Relaxed structures from a DFT study of the reaction 2 As (top layer) → As2(g) + a dimer vacancy (desorption of a group V dimer) at the two atoms of one dimer (bare As and bare As) on clean Ge(001)-2×1

They can include metastable forms and reference structures, such as a clean host or a free molecule. Learned potentials proposed many of the starting structures, and made any amorphous part.

A slab (As2Ge110H32), relaxed in r2SCAN+rVV10 with the first 64 atoms held:
144
Lattice="16.001 0 0 0 16.001 0 0 0 22.5" pbc="T T F"
H 2 0.829 6
H 6 0.829 6
H 10.001 0.829 6
H 14.001 0.829 6
H 2 3.171 6
H 6 3.171 6
H 10.001 3.171 6
H 14.001 3.171 6
H 2 4.829 6
H 6 4.829 6
H 10.001 4.829 6
H 14.001 4.829 6
H 2 7.171 6
H 6 7.171 6
H 10.001 7.171 6
H 14.001 7.171 6
H 2 8.83 6
H 6 8.83 6
H 10.001 8.83 6
H 14.001 8.83 6
H 2 11.172 6
H 6 11.172 6
H 10.001 11.172 6
H 14.001 11.172 6
H 2 12.83 6
H 6 12.83 6
H 10.001 12.83 6
H 14.001 12.83 6
H 2 15.172 6
H 6 15.172 6
H 10.001 15.172 6
H 14.001 15.172 6
Ge 2 2 7
Ge 6 2 7
Ge 10.001 2 7
Ge 14.001 2 7
Ge 2 6 7
Ge 6 6 7
Ge 10.001 6 7
Ge 14.001 6 7
Ge 2 10.001 7
Ge 6 10.001 7
Ge 10.001 10.001 7
Ge 14.001 10.001 7
Ge 2 14.001 7
Ge 6 14.001 7
Ge 10.001 14.001 7
Ge 14.001 14.001 7
Ge 0 2 8.414
Ge 4 2 8.414
Ge 8.001 2 8.414
Ge 12.001 2 8.414
Ge 0 6 8.414
Ge 4 6 8.414
Ge 8.001 6 8.414
Ge 12.001 6 8.414
Ge 0 10.001 8.414
Ge 4 10.001 8.414
Ge 8.001 10.001 8.414
Ge 12.001 10.001 8.414
Ge 0 14.001 8.414
Ge 4 14.001 8.414
Ge 8.001 14.001 8.414
Ge 12.001 14.001 8.414
Ge 4.018 0 9.829
Ge 7.942 0 9.826
Ge 12.012 0 9.826
Ge 15.937 0 9.825
Ge 4.064 4.002 9.827
Ge 7.985 3.998 9.821
Ge 12.062 3.999 9.824
Ge 15.981 4.004 9.831
Ge 4.005 8 9.822
Ge 7.938 8 9.808
Ge 12.027 8 9.812
Ge 15.939 8.001 9.822
Ge 4.063 11.999 9.827
Ge 7.986 12.003 9.821
Ge 12.062 12.002 9.824
Ge 15.981 11.998 9.832
Ge 1.969 0 11.145
Ge 2.031 4.002 11.147
Ge 10.026 3.989 11.139
Ge 1.965 8.001 11.15
Ge 9.975 8 11.103
Ge 2.031 12.001 11.147
Ge 10.026 12.012 11.14
Ge 9.97 -0.001 11.154
Ge 5.978 0 11.337
Ge 13.969 0 11.332
Ge 6.038 4 11.336
Ge 14.02 4.011 11.345
Ge 5.972 8 11.309
Ge 13.978 8 11.328
Ge 6.038 12 11.336
Ge 14.02 11.989 11.345
Ge 2.003 2.001 12.533
Ge 10.008 1.999 12.54
Ge 2.001 6 12.541
Ge 10.036 6.009 12.473
Ge 2.001 10.002 12.539
Ge 10.036 9.991 12.472
Ge 2.002 14.002 12.536
Ge 10.008 14.001 12.544
Ge 6.01 2.002 12.803
Ge 14.002 2.001 12.794
Ge 5.995 6.019 12.784
Ge 13.981 6.018 12.811
Ge 5.994 9.981 12.785
Ge 13.981 9.982 12.813
Ge 6.009 13.998 12.801
Ge 14.002 13.998 12.794
Ge 8.146 6.101 14.045
Ge 8.146 9.901 14.043
Ge 0.09 1.87 14.128
Ge 8.102 1.876 14.142
Ge 3.915 2.13 14.129
Ge 11.918 2.145 14.136
Ge 3.916 5.873 14.14
Ge 11.843 5.989 14.096
Ge 0.081 6.133 14.135
Ge 0.082 9.866 14.135
Ge 11.842 10.012 14.095
Ge 3.914 10.127 14.139
Ge 3.917 13.871 14.131
Ge 11.92 13.857 14.139
Ge 0.089 14.128 14.129
Ge 8.099 14.125 14.144
Ge 3.015 -0.001 14.916
Ge 11.023 0 14.93
Ge 0.984 4.002 14.917
Ge 9.05 3.995 14.932
Ge 3.01 8 14.925
Ge 0.984 11.996 14.917
Ge 9.049 12.007 14.932
As 8.786 8.001 15.522
As 11.329 8.001 15.48
Ge 0.625 -0.001 15.743
Ge 3.377 3.997 15.747
Ge 11.427 4.071 15.705
Ge 11.425 11.93 15.705
Ge 3.378 12.003 15.747
Ge 8.629 0 15.753
Ge 0.622 7.999 15.752

A slab (As2Ge110H32), relaxed in r2SCAN+rVV10 with the first 64 atoms held:
144
Lattice="16.001 0 0 0 16.001 0 0 0 22.5" pbc="T T F"
H 2 0.829 6
H 6 0.829 6
H 10.001 0.829 6
H 14.001 0.829 6
H 2 3.171 6
H 6 3.171 6
H 10.001 3.171 6
H 14.001 3.171 6
H 2 4.829 6
H 6 4.829 6
H 10.001 4.829 6
H 14.001 4.829 6
H 2 7.171 6
H 6 7.171 6
H 10.001 7.171 6
H 14.001 7.171 6
H 2 8.83 6
H 6 8.83 6
H 10.001 8.83 6
H 14.001 8.83 6
H 2 11.172 6
H 6 11.172 6
H 10.001 11.172 6
H 14.001 11.172 6
H 2 12.83 6
H 6 12.83 6
H 10.001 12.83 6
H 14.001 12.83 6
H 2 15.172 6
H 6 15.172 6
H 10.001 15.172 6
H 14.001 15.172 6
Ge 2 2 7
Ge 6 2 7
Ge 10.001 2 7
Ge 14.001 2 7
Ge 2 6 7
Ge 6 6 7
Ge 10.001 6 7
Ge 14.001 6 7
Ge 2 10.001 7
Ge 6 10.001 7
Ge 10.001 10.001 7
Ge 14.001 10.001 7
Ge 2 14.001 7
Ge 6 14.001 7
Ge 10.001 14.001 7
Ge 14.001 14.001 7
Ge 0 2 8.414
Ge 4 2 8.414
Ge 8.001 2 8.414
Ge 12.001 2 8.414
Ge 0 6 8.414
Ge 4 6 8.414
Ge 8.001 6 8.414
Ge 12.001 6 8.414
Ge 0 10.001 8.414
Ge 4 10.001 8.414
Ge 8.001 10.001 8.414
Ge 12.001 10.001 8.414
Ge 0 14.001 8.414
Ge 4 14.001 8.414
Ge 8.001 14.001 8.414
Ge 12.001 14.001 8.414
Ge 4.064 0 9.825
Ge 7.99 0 9.826
Ge 12.059 0 9.826
Ge 15.984 0 9.829
Ge 4.02 4.003 9.831
Ge 7.939 3.999 9.824
Ge 12.015 3.998 9.821
Ge 15.938 4.003 9.827
Ge 4.062 8 9.822
Ge 7.974 8.001 9.812
Ge 12.063 8 9.808
Ge 15.996 8.001 9.822
Ge 4.02 11.997 9.831
Ge 7.939 12.002 9.824
Ge 12.016 12.003 9.821
Ge 15.938 11.999 9.827
Ge 2.031 0.001 11.145
Ge 1.969 4.002 11.147
Ge 9.974 3.988 11.14
Ge 2.035 8.001 11.15
Ge 10.026 8.001 11.103
Ge 1.969 12 11.147
Ge 9.975 12.011 11.139
Ge 10.031 0 11.155
Ge 6.032 0 11.332
Ge 14.023 0 11.337
Ge 5.981 4.012 11.345
Ge 13.963 4.001 11.336
Ge 6.024 8.001 11.328
Ge 14.029 8.001 11.309
Ge 5.981 11.99 11.345
Ge 13.963 12.001 11.336
Ge 1.997 2 12.535
Ge 9.993 1.999 12.544
Ge 1.999 6 12.539
Ge 9.965 6.01 12.472
Ge 1.999 10.002 12.541
Ge 9.965 9.992 12.473
Ge 1.997 14.001 12.534
Ge 9.993 14 12.54
Ge 5.999 2.003 12.793
Ge 13.992 2.003 12.801
Ge 6.02 6.02 12.813
Ge 14.007 6.02 12.785
Ge 6.02 9.983 12.812
Ge 14.006 9.982 12.784
Ge 5.999 14 12.795
Ge 13.991 13.999 12.803
Ge 11.855 6.101 14.043
Ge 11.855 9.901 14.044
Ge 3.91 1.873 14.129
Ge 11.902 1.877 14.144
Ge 0.084 2.127 14.13
Ge 8.08 2.145 14.139
Ge 0.085 5.871 14.14
Ge 8.159 5.989 14.095
Ge 3.917 6.135 14.135
Ge 3.919 9.868 14.135
Ge 8.158 10.013 14.095
Ge 0.085 10.125 14.139
Ge 0.085 13.868 14.13
Ge 8.083 13.857 14.136
Ge 3.91 14.131 14.128
Ge 11.899 14.126 14.142
Ge 8.978 0.002 14.929
Ge 3.015 4.005 14.917
Ge 10.953 3.995 14.932
Ge 0.99 7.998 14.926
Ge 3.016 11.999 14.917
Ge 10.951 12.007 14.932
Ge 0.985 15.998 14.916
As 8.672 8.001 15.479
As 11.214 8.001 15.522
Ge 3.375 0.001 15.743
Ge 0.622 3.995 15.747
Ge 8.577 4.072 15.705
Ge 8.575 11.93 15.705
Ge 0.622 12.001 15.747
Ge 11.371 0.001 15.753
Ge 3.377 8.002 15.752

A slab (As2Ge110H32), relaxed in r2SCAN+rVV10 with the first 64 atoms held:
144
Lattice="16.001 0 0 0 16.001 0 0 0 25" pbc="T T F"
H 2 0.829 6
H 6 0.829 6
H 10.001 0.829 6
H 14.001 0.829 6
H 2 3.171 6
H 6 3.171 6
H 10.001 3.171 6
H 14.001 3.171 6
H 2 4.829 6
H 6 4.829 6
H 10.001 4.829 6
H 14.001 4.829 6
H 2 7.171 6
H 6 7.171 6
H 10.001 7.171 6
H 14.001 7.171 6
H 2 8.83 6
H 6 8.83 6
H 10.001 8.83 6
H 14.001 8.83 6
H 2 11.172 6
H 6 11.172 6
H 10.001 11.172 6
H 14.001 11.172 6
H 2 12.83 6
H 6 12.83 6
H 10.001 12.83 6
H 14.001 12.83 6
H 2 15.172 6
H 6 15.172 6
H 10.001 15.172 6
H 14.001 15.172 6
Ge 2 2 7
Ge 6 2 7
Ge 10.001 2 7
Ge 14.001 2 7
Ge 2 6 7
Ge 6 6 7
Ge 10.001 6 7
Ge 14.001 6 7
Ge 2 10.001 7
Ge 6 10.001 7
Ge 10.001 10.001 7
Ge 14.001 10.001 7
Ge 2 14.001 7
Ge 6 14.001 7
Ge 10.001 14.001 7
Ge 14.001 14.001 7
Ge 0 2 8.414
Ge 4 2 8.414
Ge 8.001 2 8.414
Ge 12.001 2 8.414
Ge 0 6 8.414
Ge 4 6 8.414
Ge 8.001 6 8.414
Ge 12.001 6 8.414
Ge 0 10.001 8.414
Ge 4 10.001 8.414
Ge 8.001 10.001 8.414
Ge 12.001 10.001 8.414
Ge 0 14.001 8.414
Ge 4 14.001 8.414
Ge 8.001 14.001 8.414
Ge 12.001 14.001 8.414
Ge 4.018 0 9.829
Ge 7.941 0 9.826
Ge 12.012 -0.001 9.826
Ge 15.937 0 9.825
Ge 4.064 4.002 9.827
Ge 7.985 3.998 9.82
Ge 12.062 3.999 9.824
Ge 15.981 4.004 9.831
Ge 4.006 8 9.822
Ge 7.938 8 9.808
Ge 12.028 8 9.812
Ge 15.94 8.001 9.823
Ge 4.064 11.999 9.827
Ge 7.986 12.004 9.821
Ge 12.062 12.001 9.825
Ge 15.981 11.998 9.831
Ge 1.969 0.002 11.145
Ge 2.031 4.003 11.146
Ge 10.026 3.99 11.139
Ge 9.975 8 11.103
Ge 2.031 12.002 11.147
Ge 10.027 12.011 11.14
Ge 9.97 -0.001 11.153
Ge 1.966 8.001 11.15
Ge 5.978 0 11.337
Ge 13.969 0 11.332
Ge 6.038 4 11.336
Ge 14.02 4.011 11.345
Ge 5.972 8 11.31
Ge 13.978 8 11.329
Ge 6.038 12 11.336
Ge 14.02 11.988 11.345
Ge 2.002 2.002 12.533
Ge 10.008 1.999 12.539
Ge 2 6 12.542
Ge 10.038 6.009 12.474
Ge 2.001 10.004 12.538
Ge 10.037 9.991 12.473
Ge 2.003 14.003 12.536
Ge 10.007 14.002 12.544
Ge 6.01 2.002 12.803
Ge 14.002 2.002 12.794
Ge 5.996 6.018 12.785
Ge 13.982 6.018 12.812
Ge 5.995 9.981 12.786
Ge 13.981 9.982 12.814
Ge 6.01 13.998 12.801
Ge 14.002 13.998 12.793
Ge 8.147 6.102 14.045
Ge 8.146 9.9 14.044
Ge 0.09 1.87 14.128
Ge 8.103 1.877 14.141
Ge 3.914 2.128 14.128
Ge 11.918 2.143 14.135
Ge 3.916 5.871 14.14
Ge 11.844 5.989 14.097
Ge 0.081 6.132 14.136
Ge 0.083 9.865 14.135
Ge 11.842 10.013 14.097
Ge 3.914 10.126 14.138
Ge 3.918 13.868 14.131
Ge 11.921 13.857 14.139
Ge 0.089 14.127 14.129
Ge 8.1 14.125 14.144
Ge 11.023 -0.001 14.93
Ge 0.982 4.001 14.92
Ge 9.053 3.996 14.929
Ge 3.011 7.997 14.925
Ge 0.983 11.996 14.918
Ge 9.05 12.006 14.931
Ge 3.016 15.998 14.914
As 8.789 8.001 15.523
As 11.33 8.001 15.483
Ge 3.377 3.994 15.747
Ge 11.428 4.069 15.706
Ge 11.425 11.93 15.707
Ge 3.378 12.001 15.748
Ge 0.625 15.999 15.743
Ge 8.63 0.001 15.753
Ge 0.623 7.998 15.752

A slab (Ge110H32), relaxed in r2SCAN+rVV10 with the first 64 atoms held:
142
Lattice="16.001 0 0 0 16.001 0 0 0 25" pbc="T T F"
H 2 0.829 6
H 6 0.829 6
H 10.001 0.829 6
H 14.001 0.829 6
H 2 3.171 6
H 6 3.171 6
H 10.001 3.171 6
H 14.001 3.171 6
H 2 4.829 6
H 6 4.829 6
H 10.001 4.829 6
H 14.001 4.829 6
H 2 7.171 6
H 6 7.171 6
H 10.001 7.171 6
H 14.001 7.171 6
H 2 8.83 6
H 6 8.83 6
H 10.001 8.83 6
H 14.001 8.83 6
H 2 11.172 6
H 6 11.172 6
H 10.001 11.172 6
H 14.001 11.172 6
H 2 12.83 6
H 6 12.83 6
H 10.001 12.83 6
H 14.001 12.83 6
H 2 15.172 6
H 6 15.172 6
H 10.001 15.172 6
H 14.001 15.172 6
Ge 2 2 7
Ge 6 2 7
Ge 10.001 2 7
Ge 14.001 2 7
Ge 2 6 7
Ge 6 6 7
Ge 10.001 6 7
Ge 14.001 6 7
Ge 2 10.001 7
Ge 6 10.001 7
Ge 10.001 10.001 7
Ge 14.001 10.001 7
Ge 2 14.001 7
Ge 6 14.001 7
Ge 10.001 14.001 7
Ge 14.001 14.001 7
Ge 0 2 8.414
Ge 4 2 8.414
Ge 8.001 2 8.414
Ge 12.001 2 8.414
Ge 0 6 8.414
Ge 4 6 8.414
Ge 8.001 6 8.414
Ge 12.001 6 8.414
Ge 0 10.001 8.414
Ge 4 10.001 8.414
Ge 8.001 10.001 8.414
Ge 12.001 10.001 8.414
Ge 0 14.001 8.414
Ge 4 14.001 8.414
Ge 8.001 14.001 8.414
Ge 12.001 14.001 8.414
Ge 4.018 -0.001 9.819
Ge 7.932 0 9.82
Ge 12.012 -0.001 9.824
Ge 15.948 0 9.819
Ge 0.011 3.998 9.811
Ge 4.075 3.998 9.817
Ge 7.983 4.004 9.83
Ge 12.039 4.007 9.835
Ge 4.022 8 9.824
Ge 7.919 8.001 9.83
Ge 11.999 8 9.826
Ge 15.938 8.001 9.825
Ge 0.011 12.003 9.812
Ge 4.074 12.003 9.818
Ge 7.981 11.999 9.828
Ge 12.038 11.994 9.835
Ge 1.976 0 11.14
Ge 9.967 0 11.141
Ge 2.047 4.001 11.142
Ge 1.97 8 11.135
Ge 9.958 8.003 11.149
Ge 2.046 12.002 11.142
Ge 10.017 4.049 11.197
Ge 10.014 11.956 11.192
Ge 5.967 -0.001 11.326
Ge 6.028 4.011 11.331
Ge 14.041 3.976 11.289
Ge 5.96 8 11.348
Ge 13.958 7.999 11.321
Ge 6.028 11.988 11.331
Ge 14.04 12.021 11.291
Ge 13.977 15.999 11.316
Ge 2.015 1.999 12.529
Ge 9.988 2.003 12.529
Ge 2.011 6.004 12.529
Ge 2.012 9.997 12.525
Ge 2.015 14.003 12.532
Ge 9.986 13.999 12.533
Ge 9.902 6.085 12.648
Ge 9.906 9.927 12.64
Ge 6.017 1.997 12.779
Ge 14.032 1.997 12.775
Ge 6.074 5.992 12.805
Ge 14.048 5.976 12.762
Ge 6.076 10.008 12.807
Ge 14.046 10.02 12.766
Ge 6.017 14.002 12.778
Ge 14.032 13.999 12.775
Ge 11.907 5.48 13.859
Ge 11.906 10.51 13.873
Ge 0.107 1.864 14.126
Ge 8.09 1.882 14.147
Ge 3.932 2.127 14.121
Ge 11.93 2.092 14.075
Ge 3.948 5.87 14.092
Ge 0.109 6.116 14.132
Ge 0.11 9.879 14.13
Ge 3.946 10.126 14.09
Ge 3.934 13.871 14.122
Ge 11.931 13.888 14.078
Ge 0.105 14.13 14.128
Ge 8.087 14.112 14.152
Ge 8.038 6.36 14.343
Ge 8.042 9.642 14.338
Ge 8.892 4.099 14.772
Ge 8.896 11.897 14.778
Ge 1.01 3.99 14.912
Ge 3.048 7.998 14.889
Ge 1.012 12.004 14.911
Ge 3.03 15.999 14.909
Ge 11.002 15.99 14.972
Ge 11.277 3.965 15.639
Ge 3.399 4.012 15.72
Ge 0.646 7.998 15.731
Ge 3.4 11.986 15.719
Ge 11.28 12.023 15.659
Ge 0.635 15.998 15.743
Ge 8.62 15.999 15.745

A slab (Ge110H32), relaxed in r2SCAN+rVV10 with the first 64 atoms held:
142
Lattice="16.001 0 0 0 16.001 0 0 0 25" pbc="T T F"
H 2 0.829 6
H 6 0.829 6
H 10.001 0.829 6
H 14.001 0.829 6
H 2 3.171 6
H 6 3.171 6
H 10.001 3.171 6
H 14.001 3.171 6
H 2 4.829 6
H 6 4.829 6
H 10.001 4.829 6
H 14.001 4.829 6
H 2 7.171 6
H 6 7.171 6
H 10.001 7.171 6
H 14.001 7.171 6
H 2 8.83 6
H 6 8.83 6
H 10.001 8.83 6
H 14.001 8.83 6
H 2 11.172 6
H 6 11.172 6
H 10.001 11.172 6
H 14.001 11.172 6
H 2 12.83 6
H 6 12.83 6
H 10.001 12.83 6
H 14.001 12.83 6
H 2 15.172 6
H 6 15.172 6
H 10.001 15.172 6
H 14.001 15.172 6
Ge 2 2 7
Ge 6 2 7
Ge 10.001 2 7
Ge 14.001 2 7
Ge 2 6 7
Ge 6 6 7
Ge 10.001 6 7
Ge 14.001 6 7
Ge 2 10.001 7
Ge 6 10.001 7
Ge 10.001 10.001 7
Ge 14.001 10.001 7
Ge 2 14.001 7
Ge 6 14.001 7
Ge 10.001 14.001 7
Ge 14.001 14.001 7
Ge 0 2 8.414
Ge 4 2 8.414
Ge 8.001 2 8.414
Ge 12.001 2 8.414
Ge 0 6 8.414
Ge 4 6 8.414
Ge 8.001 6 8.414
Ge 12.001 6 8.414
Ge 0 10.001 8.414
Ge 4 10.001 8.414
Ge 8.001 10.001 8.414
Ge 12.001 10.001 8.414
Ge 0 14.001 8.414
Ge 4 14.001 8.414
Ge 8.001 14.001 8.414
Ge 12.001 14.001 8.414
Ge 4.066 0 9.83
Ge 7.983 0 9.84
Ge 12.039 0 9.848
Ge 15.971 0 9.837
Ge 4.022 4.006 9.831
Ge 7.938 4.014 9.834
Ge 11.992 4.016 9.845
Ge 15.934 4.005 9.824
Ge 0.037 8.001 9.793
Ge 4.055 8 9.79
Ge 7.991 8.001 9.813
Ge 12.127 8 9.78
Ge 4.021 11.995 9.831
Ge 7.938 11.987 9.835
Ge 11.993 11.985 9.845
Ge 15.934 11.996 9.824
Ge 10.095 8.001 11.039
Ge 2.026 0.001 11.143
Ge 1.966 3.998 11.139
Ge 2.054 8.001 11.14
Ge 1.966 12.002 11.14
Ge 10.01 0.002 11.203
Ge 9.948 4.047 11.198
Ge 9.949 11.955 11.199
Ge 5.983 4.019 11.348
Ge 13.956 4.004 11.331
Ge 5.993 8.001 11.27
Ge 14.101 8.001 11.259
Ge 5.984 11.984 11.349
Ge 13.956 11.998 11.332
Ge 6.034 0.002 11.352
Ge 14.003 0 11.358
Ge 1.995 2.001 12.533
Ge 2.01 5.998 12.524
Ge 2.007 10.002 12.527
Ge 1.994 14.001 12.53
Ge 9.981 2.04 12.584
Ge 9.971 6.127 12.574
Ge 9.969 9.873 12.575
Ge 9.977 13.962 12.584
Ge 14.024 6.047 12.748
Ge 14.02 9.954 12.748
Ge 6.012 2.02 12.809
Ge 13.978 2.022 12.816
Ge 6.031 6.058 12.776
Ge 6.027 9.945 12.776
Ge 6.009 13.985 12.809
Ge 13.976 13.98 12.817
Ge 3.911 1.878 14.123
Ge 0.081 2.137 14.128
Ge 0.09 5.879 14.107
Ge 3.934 6.143 14.105
Ge 8.078 6.465 14.137
Ge 11.958 6.501 14.06
Ge 8.076 9.529 14.137
Ge 11.956 9.5 14.062
Ge 3.933 9.859 14.106
Ge 0.086 10.121 14.109
Ge 0.081 13.864 14.127
Ge 3.908 14.125 14.121
Ge 11.881 2.006 14.162
Ge 8.078 2.247 14.182
Ge 8.074 13.76 14.182
Ge 11.878 14.003 14.162
Ge 0.976 0 14.905
Ge 8.974 0.003 14.915
Ge 3.027 4.018 14.9
Ge 10.993 4.336 14.885
Ge 1.003 8.001 14.895
Ge 10.993 11.67 14.883
Ge 3.026 11.984 14.898
Ge 3.368 0.001 15.729
Ge 11.348 0.003 15.731
Ge 0.633 4.016 15.728
Ge 8.614 4.37 15.695
Ge 3.383 8.001 15.724
Ge 8.614 11.631 15.682
Ge 0.632 11.986 15.728

A slab (Ge110H32), relaxed in r2SCAN+rVV10 with the first 64 atoms held:
142
Lattice="16.001 0 0 0 16.001 0 0 0 25" pbc="T T F"
H 2 0.829 6
H 6 0.829 6
H 10.001 0.829 6
H 14.001 0.829 6
H 2 3.171 6
H 6 3.171 6
H 10.001 3.171 6
H 14.001 3.171 6
H 2 4.829 6
H 6 4.829 6
H 10.001 4.829 6
H 14.001 4.829 6
H 2 7.171 6
H 6 7.171 6
H 10.001 7.171 6
H 14.001 7.171 6
H 2 8.83 6
H 6 8.83 6
H 10.001 8.83 6
H 14.001 8.83 6
H 2 11.172 6
H 6 11.172 6
H 10.001 11.172 6
H 14.001 11.172 6
H 2 12.83 6
H 6 12.83 6
H 10.001 12.83 6
H 14.001 12.83 6
H 2 15.172 6
H 6 15.172 6
H 10.001 15.172 6
H 14.001 15.172 6
Ge 2 2 7
Ge 6 2 7
Ge 10.001 2 7
Ge 14.001 2 7
Ge 2 6 7
Ge 6 6 7
Ge 10.001 6 7
Ge 14.001 6 7
Ge 2 10.001 7
Ge 6 10.001 7
Ge 10.001 10.001 7
Ge 14.001 10.001 7
Ge 2 14.001 7
Ge 6 14.001 7
Ge 10.001 14.001 7
Ge 14.001 14.001 7
Ge 0 2 8.414
Ge 4 2 8.414
Ge 8.001 2 8.414
Ge 12.001 2 8.414
Ge 0 6 8.414
Ge 4 6 8.414
Ge 8.001 6 8.414
Ge 12.001 6 8.414
Ge 0 10.001 8.414
Ge 4 10.001 8.414
Ge 8.001 10.001 8.414
Ge 12.001 10.001 8.414
Ge 0 14.001 8.414
Ge 4 14.001 8.414
Ge 8.001 14.001 8.414
Ge 12.001 14.001 8.414
Ge 4.03 -0.001 9.837
Ge 7.962 0 9.848
Ge 12.018 0 9.84
Ge 15.936 0 9.83
Ge 4.068 4.005 9.825
Ge 8.008 4.016 9.845
Ge 12.063 4.014 9.835
Ge 15.981 4.006 9.831
Ge 3.963 8 9.793
Ge 7.875 8.001 9.78
Ge 12.01 8 9.813
Ge 15.947 8 9.79
Ge 4.067 11.996 9.824
Ge 8.009 11.985 9.845
Ge 12.063 11.987 9.834
Ge 15.979 11.995 9.831
Ge 9.906 8.001 11.039
Ge 1.974 0 11.143
Ge 2.033 4 11.14
Ge 1.946 8 11.14
Ge 2.034 12.003 11.139
Ge 9.991 -0.001 11.203
Ge 10.052 4.046 11.198
Ge 10.054 11.955 11.199
Ge 6.045 4.003 11.333
Ge 14.017 4.016 11.349
Ge 5.9 8 11.259
Ge 14.008 7.999 11.27
Ge 6.045 11.997 11.331
Ge 14.018 11.981 11.348
Ge 5.998 -0.001 11.358
Ge 13.968 15.999 11.353
Ge 2.006 2.001 12.53
Ge 1.993 5.998 12.527
Ge 1.99 10.003 12.523
Ge 2.005 14.001 12.532
Ge 10.023 2.04 12.585
Ge 10.033 6.129 12.573
Ge 10.03 9.875 12.576
Ge 10.02 13.961 12.585
Ge 5.98 6.047 12.748
Ge 5.977 9.954 12.748
Ge 6.025 2.02 12.817
Ge 13.992 2.016 12.809
Ge 13.975 6.055 12.775
Ge 13.97 9.942 12.775
Ge 6.024 13.978 12.816
Ge 13.99 13.981 12.809
Ge 0.092 1.876 14.121
Ge 3.919 2.136 14.127
Ge 3.913 5.88 14.109
Ge 0.067 6.141 14.107
Ge 8.047 6.499 14.06
Ge 11.926 6.47 14.136
Ge 8.042 9.497 14.061
Ge 11.923 9.533 14.138
Ge 0.066 9.857 14.105
Ge 3.91 10.121 14.107
Ge 3.919 13.863 14.128
Ge 0.089 14.122 14.122
Ge 8.122 1.995 14.163
Ge 11.926 2.241 14.181
Ge 11.924 13.753 14.182
Ge 8.121 13.992 14.162
Ge 3.024 -0.001 14.906
Ge 0.975 4.016 14.9
Ge 9.009 4.328 14.884
Ge 2.997 8 14.895
Ge 9.008 11.662 14.885
Ge 0.973 11.982 14.899
Ge 11.027 15.997 14.914
Ge 3.369 4.014 15.728
Ge 11.388 4.369 15.681
Ge 0.617 8 15.724
Ge 11.389 11.629 15.695
Ge 3.367 11.984 15.727
Ge 0.632 15.999 15.729
Ge 8.653 15.995 15.731
